Relaxed structures: P-31m BaSb2O6(11-20) on P42/mnm SnO2(101)

1 cell of BaSb2O6(11-20) on 2 of SnO2(101), with [0001] along [10-1]; the film is strained by +3.3% and −0.5% in the plane and −1.5% along its normal. The learned potential PET-MAD placed the film on the substrate, for up to three pairs of terminations. DFT then relaxed up to 6 Å on each side of the interface, with the rest of the substrate held and the rest of the film rigid, and the same atoms of each slab alone.

The interface (7 Ba, 98 O, 14 Sb and 28 Sn atoms), relaxed in r2SCAN+rVV10:
147
Lattice="0 5.7317 0 -9.5039 0 0 0 0 50.4" pbc="T T F"
O -8.627 0.989 6.895
O -3.876 0.989 6.895
O -8.009 3.851 6.894
O -3.257 3.851 6.894
Sn -7.309 2.227 7.768
Sn -2.557 2.227 7.768
Sn -9.322 5.092 7.768
Sn -4.57 5.092 7.768
O -6.218 0.513 8.466
O -1.466 0.513 8.466
O -5.663 3.379 8.468
O -0.911 3.379 8.468
O -8.049 2.027 9.649
O -3.297 2.027 9.649
O -8.584 4.892 9.65
O -3.832 4.892 9.65
Sn -7.097 0.357 10.375
Sn -2.345 0.357 10.375
Sn -4.784 3.222 10.375
Sn -0.032 3.222 10.375
O -5.679 1.568 11.196
O -0.927 1.568 11.196
O -6.204 4.433 11.194
O -1.452 4.433 11.194
O -8.052 0.232 12.223
O -3.3 0.232 12.223
O -8.58 3.098 12.223
O -3.828 3.098 12.223
Sn -4.752 1.436 13.035
Sn 0 1.436 13.035
Sn -7.128 4.302 13.035
Sn -2.376 4.302 13.035
O -6.204 2.64 13.847
O -1.452 2.64 13.847
O -5.676 5.506 13.847
O -0.923 5.506 13.847
O -8.58 1.306 14.88
O -3.828 1.306 14.88
O -8.052 4.172 14.88
O -3.3 4.172 14.88
Sn -7.128 2.51 15.692
Sn -2.376 2.51 15.692
Sn -4.752 5.376 15.692
Sn 0 5.376 15.692
O -6.204 0.848 16.504
O -1.452 0.848 16.504
O -5.676 3.714 16.504
O -0.923 3.714 16.504
O -8.052 2.38 17.537
O -3.3 2.38 17.537
O -8.58 5.246 17.537
O -3.828 5.246 17.537
Sn -7.128 0.718 18.349
Sn -2.376 0.718 18.349
Sn -4.752 3.584 18.349
Sn 0 3.584 18.349
O -5.676 1.922 19.161
O -0.923 1.922 19.161
O -6.204 4.788 19.161
O -1.452 4.788 19.161
O -8.066 0.582 20.203
O -3.286 0.585 20.185
O -8.597 3.456 20.209
O -3.82 3.466 20.18
Sn -9.49 1.806 21.036
Sn -4.712 1.815 20.981
Sn -7.151 4.636 21.012
Sn -2.37 4.645 20.994
O -5.67 0.133 21.668
O -0.93 0.143 21.775
O -6.205 2.968 21.787
O -1.465 2.982 21.82
O -3.783 1.642 22.838
O -3.272 4.571 22.847
O -7.975 4.496 22.93
O -8.583 1.606 22.961
Sn -4.864 5.682 23.479
Sn -0.093 5.616 23.587
Sn -6.942 2.768 23.722
Sn -2.37 2.893 23.723
O -5.475 4.044 24.378
O -0.935 4.105 24.42
O -6.096 1.103 24.475
O -1.384 1.218 24.645
O -3.198 2.766 25.62
O -7.502 2.981 25.68
Sb -1.906 1.704 26.597
O -0.452 3.026 26.794
Sb -8.398 1.875 26.907
Ba -5.194 4.276 26.882
O -0.298 0.503 27.066
O -3.183 0.374 27.445
O -7.029 0.549 27.535
O -2.354 2.572 28.373
O -7.88 2.727 28.571
O -5.113 2.474 28.792
Sb -3.548 1.315 29.235
Ba -0.469 4.3 29.172
Sb -6.648 1.346 29.331
O -5.108 0.093 29.662
O -8.036 0.204 30.209
O -2.247 0.167 30.223
O -3.34 2.328 30.949
O -6.861 2.305 31.037
O -0.386 2.374 31.301
Sb -8.331 1.251 31.891
Sb -1.954 1.252 31.891
Ba -5.139 4.118 31.888
O -0.396 0.13 32.479
O -6.995 0.128 32.886
O -3.31 0.138 32.881
O -8.045 2.372 33.515
O -2.22 2.365 33.521
O -5.137 2.374 33.919
Sb -6.706 1.252 34.509
Sb -3.578 1.251 34.51
Ba -0.387 4.118 34.506
O -5.148 0.13 35.098
O -8.062 0.138 35.499
O -2.243 0.128 35.505
O -6.972 2.365 36.139
O -3.293 2.372 36.133
O -0.386 2.374 36.538
Sb -8.331 1.251 37.128
Sb -1.954 1.252 37.128
Ba -5.139 4.118 37.125
O -0.396 0.13 37.716
O -6.995 0.128 38.123
O -3.31 0.138 38.117
O -8.049 2.354 38.775
O -2.238 2.355 38.774
O -5.145 2.387 39.251
Sb -6.711 1.226 39.765
Sb -3.577 1.228 39.763
Ba -0.391 3.928 39.922
O -5.144 0.103 40.365
O -7.992 5.66 40.6
O -2.295 5.66 40.596
O -7.137 2.196 41.467
O -3.154 2.195 41.468
O -0.39 2.042 42.237
Sb -8.337 0.761 42.335
Sb -1.95 0.762 42.332
Ba -5.146 4.265 42.48
O -0.392 5.264 42.582
O -7.059 0.064 43.483
O -3.229 0.061 43.476

The strained slab of P-31m BaSb2O6(11-20) alone (7 Ba, 42 O and 14 Sb atoms), relaxed in r2SCAN+rVV10:
63
Lattice="0 5.7317 0 -9.5039 0 0 0 0 32" pbc="T T F"
O -7.072 2.488 7.072
O -3.215 2.488 7.07
O -0.392 3.006 8.002
Ba -5.143 4.027 8.061
Sb -8.341 1.77 8.204
Sb -1.947 1.77 8.202
O -0.392 0.491 8.266
O -7.152 0.316 9.035
O -3.137 0.318 9.034
O -2.303 2.572 9.949
O -7.988 2.571 9.952
O -5.145 2.379 10.133
Ba -0.394 4.335 10.561
Sb -6.703 1.26 10.744
Sb -3.588 1.262 10.743
O -5.145 0.067 11.181
O -8.057 0.149 11.712
O -2.236 0.149 11.712
O -6.894 2.29 12.428
O -3.393 2.297 12.426
O -0.391 2.371 12.77
Sb -8.336 1.248 13.36
Sb -1.959 1.248 13.36
Ba -5.145 4.115 13.357
O -0.401 0.127 13.948
O -3.315 0.135 14.349
O -7.001 0.124 14.355
O -8.05 2.369 14.984
O -2.226 2.362 14.989
O -5.143 2.371 15.388
Sb -6.711 1.248 15.978
Sb -3.584 1.248 15.978
Ba -0.393 4.115 15.975
O -5.153 0.127 16.566
O -8.067 0.135 16.967
O -2.249 0.124 16.973
O -6.978 2.362 17.608
O -3.298 2.369 17.602
O -0.391 2.371 18.006
Sb -8.336 1.248 18.596
Sb -1.959 1.248 18.596
Ba -5.145 4.115 18.593
O -0.401 0.127 19.184
O -7.001 0.124 19.591
O -3.315 0.135 19.586
O -8.054 2.351 20.244
O -2.243 2.352 20.242
O -5.151 2.385 20.719
Sb -6.717 1.222 21.233
Sb -3.583 1.224 21.232
Ba -0.396 3.925 21.39
O -5.15 0.1 21.833
O -7.997 5.657 22.069
O -2.301 5.657 22.065
O -7.142 2.193 22.935
O -3.159 2.192 22.936
O -0.396 2.039 23.706
Sb -8.343 0.758 23.803
Sb -1.956 0.759 23.8
Ba -5.151 4.262 23.949
O -0.398 5.261 24.05
O -3.235 0.058 24.944
O -7.065 0.061 24.951
